Relaxed structures: Fm-3m DyH2(111) on Pm-3n Nb3Ge(111)

4 cells of DyH2(111) on 1 of Nb3Ge(111), with [01-1] along [10-1]; the film is strained by −0.7% and −0.7% in the plane and +0.4% along its normal. The learned potential PET-MAD placed the film on the substrate, for up to three pairs of terminations. DFT then relaxed up to 6 Å on each side of the interface, with the rest of the substrate held and the rest of the film rigid, and the same atoms of each slab alone.

The interface (16 Dy, 8 Ge, 32 H and 24 Nb atoms), relaxed in r2SCAN+rVV10:
80
Lattice="7.26 0 0 -3.63 6.2873 0 0 0 35.84" pbc="T T F"
Nb 1.678 0.215 6.549
Nb 2.976 4.738 6.548
Nb 6.245 1.351 6.551
Ge 3.633 2.1 7.273
Nb 0.832 2.572 7.83
Nb -1.826 4.286 7.833
Nb 0.999 5.732 7.826
Ge 0.003 0.002 8.771
Nb 2.741 0.491 9.339
Nb 5.47 2.128 9.338
Nb 2.684 3.675 9.341
Ge 0 4.192 10.134
Nb 0.913 1.599 10.847
Nb -2.704 4.7 10.845
Nb 1.793 6.281 10.845
Ge 3.63 2.096 11.574
Nb -0.928 2.59 12.334
Nb 1.847 4.184 12.331
Nb -0.917 5.792 12.33
Ge -3.63 6.287 13.041
Nb 4.574 0.5 13.821
Nb 1.774 2.075 13.82
Nb 4.541 3.718 13.825
Ge -0.001 4.193 14.466
Nb -0.883 1.633 15.292
Nb 2.656 4.711 15.292
Nb -1.781 6.237 15.294
Ge 3.632 2.096 15.91
Nb 1.044 2.797 16.689
Nb -1.738 4 16.689
Nb 0.69 5.789 16.694
Ge 7.255 0.005 17.238
H 3.798 0.002 18.553
H 1.722 2.996 18.552
H -1.904 3.301 18.552
Dy 1.834 0.903 19.303
Dy 5.555 1.148 19.303
Dy 3.482 4.249 19.302
Dy -0.004 4.197 19.416
H 3.626 2.101 20.004
H 0.074 2.156 20.095
H -1.811 5.146 20.097
H 1.722 5.286 20.098
H 7.255 0.005 20.331
H 1.833 1.046 21.534
H 5.432 1.078 21.534
H 3.607 4.18 21.534
H -0.007 4.198 21.619
Dy 0.006 2.113 22.333
Dy 3.623 2.103 22.28
Dy -1.817 5.23 22.333
Dy 1.793 5.248 22.334
H 3.618 0.018 23.064
H 7.255 0.006 23.074
H 1.823 3.15 23.065
H 5.434 3.136 23.063
H -0.006 2.103 24.533
H 3.624 2.103 24.533
H -1.821 5.246 24.533
H 1.809 5.246 24.533
Dy 3.625 0.005 25.29
Dy 7.255 0.005 25.29
Dy 1.81 3.149 25.29
Dy 5.44 3.149 25.29
H 1.809 1.054 26.077
H 5.439 1.054 26.077
H -0.006 4.198 26.077
H 3.624 4.198 26.077
H 3.623 0.001 27.569
H 7.253 0.001 27.569
H 1.808 3.145 27.569
H 5.438 3.145 27.569
Dy 1.811 1.052 28.27
Dy 5.441 1.052 28.27
Dy -0.004 4.196 28.27
Dy 3.626 4.196 28.27
H -0.009 2.105 29.212
H 3.621 2.105 29.212
H -1.824 5.248 29.212
H 1.806 5.248 29.212

The strained slab of Fm-3m DyH2(111) alone (16 Dy and 32 H atoms), relaxed in r2SCAN+rVV10:
48
Lattice="7.26 0 0 -3.63 6.2873 0 0 0 24" pbc="T T F"
H -0.002 0.008 6.659
H 3.628 0.008 6.659
H -1.817 3.152 6.659
H 1.813 3.152 6.659
Dy 1.813 1.056 7.613
Dy 5.443 1.056 7.613
Dy -0.002 4.199 7.613
Dy 3.628 4.2 7.613
H -0.002 2.104 8.249
H 3.628 2.104 8.249
H -1.817 5.248 8.249
H 1.813 5.248 8.249
H 1.813 1.056 9.758
H 5.443 1.056 9.758
H -0.002 4.2 9.758
H 3.628 4.2 9.758
Dy -0.002 2.105 10.511
Dy 3.628 2.105 10.511
Dy -1.817 5.248 10.511
Dy 1.813 5.248 10.511
H 0.001 0.007 11.287
H 3.631 0.007 11.287
H -1.814 3.151 11.287
H 1.815 3.151 11.287
H -0.003 2.106 12.742
H 3.627 2.106 12.742
H -1.818 5.25 12.742
H 1.812 5.25 12.742
Dy -0.002 0.009 13.498
Dy 3.628 0.009 13.498
Dy -1.817 3.153 13.498
Dy 1.813 3.153 13.498
H 1.812 1.058 14.285
H 5.442 1.058 14.285
H -0.003 4.202 14.285
H 3.627 4.202 14.285
H 3.627 0.005 15.778
H 7.256 0.005 15.778
H -1.818 3.148 15.778
H 1.812 3.148 15.778
Dy 1.815 1.056 16.478
Dy 5.445 1.056 16.478
Dy 0 4.2 16.478
Dy 3.63 4.2 16.478
H -0.006 2.109 17.421
H 3.624 2.109 17.421
H -1.821 5.252 17.421
H 1.809 5.252 17.421

The interface (16 Dy, 8 Ge, 32 H and 24 Nb atoms), relaxed in r2SCAN+rVV10:
80
Lattice="7.26 0 0 -3.63 6.2873 0 0 0 38.4" pbc="T T F"
Ge 0.006 4.201 7.62
Nb 1.809 0.163 8.222
Nb 6.227 1.488 8.224
Nb 2.86 4.653 8.219
Ge 3.632 2.101 9.064
Nb 0.869 2.566 9.582
Nb -1.846 4.258 9.582
Nb 0.982 5.764 9.582
Ge 0.001 0.001 10.409
Nb 2.712 0.489 11.084
Nb 5.485 2.107 11.083
Nb 2.697 3.7 11.085
Ge 0 4.192 11.828
Nb 0.898 1.593 12.575
Nb -2.702 4.715 12.572
Nb 1.804 6.271 12.573
Ge 3.63 2.096 13.302
Nb -0.938 2.592 14.059
Nb 1.856 4.177 14.051
Nb -0.905 5.802 14.056
Ge -3.624 6.283 14.756
Nb 4.577 0.528 15.547
Nb 1.806 2.059 15.549
Nb 4.52 3.694 15.549
Ge 0.01 4.193 16.11
Nb -0.825 1.546 17.067
Nb 2.724 4.8 17.092
Nb -1.864 6.233 17.074
Ge 3.645 2.092 17.686
Nb 1.11 2.943 18.329
Nb -1.603 3.866 18.341
Nb 0.548 5.759 18.338
H 1.724 3.003 20.18
H -1.841 3.319 20.194
H 0.218 6.252 20.191
H 0.04 0 20.736
Dy 1.908 0.896 20.712
Dy 5.59 1.171 20.708
Dy 3.502 4.222 20.71
Dy 0.038 4.19 21.056
H 3.67 2.097 21.516
H 0.106 2.085 21.634
H -1.818 5.187 21.637
H 1.826 5.305 21.634
H 1.844 1.02 23.004
H 5.517 1.053 23.002
H 3.654 4.218 23.004
H 0.041 4.193 23.221
Dy 3.671 2.099 23.771
Dy 0.055 2.097 23.864
Dy -1.778 5.23 23.864
Dy 1.851 5.251 23.863
H 0.043 0.001 24.577
H 3.667 0.02 24.589
H -1.784 3.129 24.589
H 1.878 3.142 24.59
H 0.043 2.098 26.059
H 3.673 2.098 26.059
H -1.772 5.242 26.059
H 1.858 5.242 26.059
Dy 0.044 0.001 26.815
Dy 3.674 0.001 26.815
Dy -1.77 3.144 26.815
Dy 1.859 3.144 26.815
H 1.858 1.05 27.602
H 5.488 1.05 27.602
H 0.043 4.193 27.602
H 3.673 4.193 27.602
H -1.772 3.14 29.095
H 1.858 3.14 29.095
H -3.587 6.284 29.095
H 0.043 6.284 29.095
Dy 1.861 1.048 29.795
Dy 5.491 1.048 29.795
Dy 0.046 4.192 29.795
Dy 3.676 4.192 29.795
H 0.04 2.1 30.738
H 3.67 2.1 30.738
H -1.775 5.244 30.738
H 1.855 5.244 30.738
